Relaxed structures: Fm-3m CoSi2(111) on Cmc21 MoP2(111)

8 cells of CoSi2(111) on 3 of MoP2(111), with [10-1] along [11-2]; the film is strained by +3.0% and +1.3% in the plane and −1.2% along its normal. The learned potential PET-MAD placed the film on the substrate, for up to three pairs of terminations. DFT then relaxed up to 6 Å on each side of the interface, with the rest of the substrate held and the rest of the film rigid, and the same atoms of each slab alone.

The interface (32 Co, 30 Mo, 60 P and 64 Si atoms), relaxed in r2SCAN+rVV10:
186
Lattice="-4.9529 5.8416 0 -12.4769 -5.8416 0 0 0 38.4" pbc="T T F"
P -14.415 1.026 7.406
P -8.606 1.026 7.406
P -2.796 1.026 7.406
Mo -15.159 -2.578 7.963
Mo -9.349 -2.578 7.963
Mo -8.492 3.263 7.963
P -13.057 -1.359 8.242
P -7.247 -1.359 8.242
P -6.39 4.483 8.242
P -15.936 -0.278 8.302
P -10.126 -0.277 8.302
P -4.316 -0.278 8.302
Mo -13.19 -4.933 8.646
Mo -12.333 0.909 8.646
Mo -6.523 0.909 8.646
P -11.639 -2.984 8.684
P -10.782 2.858 8.684
P -4.972 2.858 8.684
P -14.535 -3.339 10.024
P -8.725 -3.339 10.024
P -7.868 2.503 10.024
Mo -14.35 -0.883 10.353
Mo -8.54 -0.883 10.353
Mo -2.73 -0.883 10.353
P -12.155 0.139 10.882
P -6.345 0.139 10.882
P -0.535 0.139 10.882
P -10.147 -4.51 11.14
P -9.29 1.331 11.14
P -3.48 1.331 11.14
Mo -12.334 -3.311 11.155
Mo -11.477 2.531 11.155
Mo -5.667 2.531 11.155
P -10.745 -1.422 11.359
P -4.935 -1.422 11.359
P -4.078 4.42 11.359
P -13.65 -1.753 12.553
P -7.841 -1.753 12.553
P -6.984 4.088 12.553
Mo -13.482 0.7 12.924
Mo -7.672 0.7 12.924
Mo -1.862 0.7 12.924
P -12.16 -4.103 13.491
P -11.303 1.738 13.491
P -5.493 1.738 13.491
P -9.254 -2.889 13.712
Mo -11.471 -1.726 13.736
Mo -5.662 -1.726 13.736
P -8.397 2.952 13.712
P -2.587 2.952 13.712
Mo -4.805 4.115 13.736
P -15.699 0.187 13.968
P -9.89 0.187 13.968
P -4.08 0.187 13.968
P -12.802 -0.174 15.134
P -6.984 -0.158 15.133
P -1.182 -0.178 15.132
Mo -13.477 -3.585 15.538
Mo -7.679 -3.569 15.533
Mo -6.82 2.272 15.507
P -11.316 -2.537 16.092
P -5.504 -2.51 16.065
P -4.657 3.292 16.054
P -14.181 -1.333 16.322
P -8.416 -1.32 16.265
Mo -16.42 -0.16 16.32
Mo -10.648 -0.165 16.33
Mo -4.83 -0.163 16.329
P -7.559 4.526 16.287
P -3.235 1.732 16.511
P -9.052 1.76 16.504
P -9.887 -4.102 16.579
P -12.725 -4.432 17.805
P -11.966 1.431 17.806
P -6.037 1.448 17.86
Mo -6.016 3.842 18.015
Mo -6.829 -1.99 18.096
Mo -12.651 -2.025 18.163
P -16.294 -1.063 18.557
P -10.509 -0.915 18.642
P -7.648 0.235 18.71
P -4.65 -0.984 18.808
Mo -9.779 1.385 18.801
Mo -10.536 -4.406 18.919
P -13.441 0.227 18.918
Mo -3.828 1.312 18.854
P -8.171 3.265 18.868
P -9.003 -2.421 19.017
P -1.651 0.211 19.01
P -14.864 -2.615 19.08
Si -5.843 -2.528 20.527
Si -11.995 -0.2 20.711
Si -13.396 -3.743 20.788
Si -15.958 -0.801 20.788
Si -7.123 3.933 20.827
Si -8.348 0.581 20.893
Si -9.696 -3.144 21.013
Si -4.884 1.427 20.963
Co -7.935 -1.741 21.128
Co -4.239 -0.812 21.152
Co -0.716 -0.143 21.23
Co -14.209 0.537 21.245
Co -3.019 2.834 21.234
Co -11.746 -2.396 21.367
Co -10.444 1.266 21.457
Co -6.796 1.938 21.838
Si -6.319 -0.335 22.038
Si -11.418 -4.587 22.135
Si -13.796 -1.583 22.121
Si -10.027 -0.912 22.127
Si -2.689 0.659 22.113
Si -12.503 1.998 22.12
Si -8.904 2.847 22.192
Si -5.094 3.571 22.181
Si -8.009 -1.611 23.595
Si -4.291 -0.809 23.608
Si -0.585 -0.096 23.643
Si -14.213 0.604 23.632
Si -3.019 2.845 23.646
Si -11.759 -2.31 23.681
Si -10.492 1.347 23.723
Si -6.789 2.191 23.979
Co -6.399 -0.049 24.291
Co -11.358 -4.509 24.364
Co -13.826 -1.56 24.377
Co -10.069 -0.869 24.371
Co -2.644 0.667 24.364
Co -12.582 2.092 24.383
Co -8.885 2.89 24.437
Co -5.079 3.61 24.418
Si -13.442 -3.742 25.113
Si -9.713 -3.047 25.114
Si -6.019 -2.245 25.125
Si -15.887 -0.808 25.123
Si -12.161 -0.099 25.118
Si -8.476 0.641 25.141
Si -4.698 1.379 25.128
Si -7.195 4.366 25.148
Si -11.424 -4.487 26.693
Si -13.9 -1.566 26.693
Si -10.162 -0.836 26.693
Si -6.424 -0.106 26.693
Si -2.685 0.625 26.693
Si -12.639 2.085 26.693
Si -8.9 2.815 26.693
Si -5.162 3.545 26.693
Co -13.501 -3.748 27.417
Co -9.762 -3.018 27.417
Co -6.024 -2.288 27.417
Co -15.977 -0.827 27.417
Co -12.239 -0.097 27.417
Co -8.501 0.633 27.417
Co -4.762 1.363 27.417
Co -7.239 4.284 27.417
Si -11.843 -2.284 28.153
Si -8.105 -1.554 28.153
Si -4.367 -0.824 28.153
Si -0.628 -0.093 28.153
Si -14.32 0.637 28.153
Si -10.581 1.367 28.153
Si -6.843 2.097 28.153
Si -3.105 2.827 28.153
Si -13.498 -3.753 29.72
Si -9.76 -3.023 29.72
Si -6.022 -2.293 29.72
Si -15.975 -0.833 29.72
Si -12.237 -0.102 29.72
Si -8.498 0.628 29.72
Si -4.76 1.358 29.72
Si -7.236 4.279 29.72
Co -11.838 -2.286 30.44
Co -8.099 -1.556 30.44
Co -4.361 -0.826 30.44
Co -0.623 -0.096 30.44
Co -14.314 0.635 30.44
Co -10.576 1.365 30.44
Co -6.837 2.095 30.44
Co -3.099 2.825 30.44
Si -11.436 -4.475 31.034
Si -13.912 -1.554 31.034
Si -10.174 -0.824 31.034
Si -6.436 -0.094 31.034
Si -2.697 0.636 31.034
Si -12.65 2.097 31.034
Si -8.912 2.827 31.034
Si -5.174 3.557 31.034

The strained slab of Fm-3m CoSi2(111) alone (32 Co and 64 Si atoms), relaxed in r2SCAN+rVV10:
96
Lattice="-4.9529 5.8416 0 -12.4769 -5.8416 0 0 0 24" pbc="T T F"
Si -13.317 -3.78 6.897
Si -9.578 -3.05 6.897
Si -5.84 -2.32 6.897
Si -15.793 -0.86 6.897
Si -12.055 -0.13 6.897
Si -8.316 0.601 6.897
Si -4.578 1.331 6.896
Si -7.055 4.252 6.897
Co -11.652 -2.311 7.495
Co -7.914 -1.581 7.495
Co -4.176 -0.851 7.495
Co -0.437 -0.121 7.495
Co -14.129 0.609 7.495
Co -10.39 1.34 7.495
Co -6.652 2.07 7.495
Co -2.914 2.8 7.495
Si -11.256 -4.501 8.2
Si -13.733 -1.58 8.2
Si -9.994 -0.85 8.2
Si -6.256 -0.119 8.2
Si -2.518 0.611 8.2
Si -12.471 2.071 8.2
Si -8.733 2.802 8.2
Si -4.994 3.532 8.2
Si -11.675 -2.339 9.773
Si -7.937 -1.609 9.773
Si -4.199 -0.879 9.773
Si -0.46 -0.149 9.773
Si -14.152 0.582 9.773
Si -10.414 1.312 9.773
Si -6.675 2.042 9.773
Si -2.937 2.772 9.773
Co -11.279 -4.525 10.496
Co -13.756 -1.605 10.496
Co -10.017 -0.874 10.496
Co -6.279 -0.144 10.496
Co -2.541 0.586 10.496
Co -12.494 2.047 10.496
Co -8.756 2.777 10.496
Co -5.017 3.507 10.496
Si -13.358 -3.787 11.189
Si -9.62 -3.057 11.189
Si -5.881 -2.327 11.189
Si -15.834 -0.866 11.189
Si -12.096 -0.136 11.189
Si -8.358 0.594 11.189
Si -4.619 1.324 11.189
Si -7.096 4.245 11.189
Si -11.32 -4.528 12.784
Si -13.796 -1.607 12.784
Si -10.058 -0.877 12.784
Si -6.32 -0.147 12.784
Si -2.581 0.583 12.784
Si -12.535 2.044 12.784
Si -8.796 2.774 12.784
Si -5.058 3.504 12.784
Co -13.397 -3.789 13.509
Co -9.658 -3.059 13.509
Co -5.92 -2.329 13.509
Co -15.873 -0.868 13.509
Co -12.135 -0.138 13.509
Co -8.396 0.592 13.509
Co -4.658 1.322 13.509
Co -7.135 4.243 13.509
Si -11.739 -2.325 14.244
Si -8.001 -1.595 14.244
Si -4.262 -0.865 14.244
Si -0.524 -0.134 14.244
Si -14.216 0.596 14.244
Si -10.477 1.326 14.244
Si -6.739 2.056 14.244
Si -3.001 2.786 14.244
Si -13.394 -3.794 15.812
Si -9.656 -3.064 15.812
Si -5.918 -2.334 15.812
Si -15.871 -0.874 15.812
Si -12.132 -0.143 15.812
Si -8.394 0.587 15.812
Si -4.656 1.317 15.812
Si -7.132 4.238 15.812
Co -11.734 -2.327 16.532
Co -7.995 -1.597 16.532
Co -4.257 -0.867 16.532
Co -0.519 -0.137 16.532
Co -14.21 0.594 16.532
Co -10.472 1.324 16.532
Co -6.733 2.054 16.532
Co -2.995 2.784 16.532
Si -11.332 -4.516 17.125
Si -13.808 -1.595 17.125
Si -10.07 -0.865 17.125
Si -6.332 -0.135 17.125
Si -2.593 0.595 17.125
Si -12.546 2.056 17.125
Si -8.808 2.786 17.125
Si -5.07 3.516 17.125
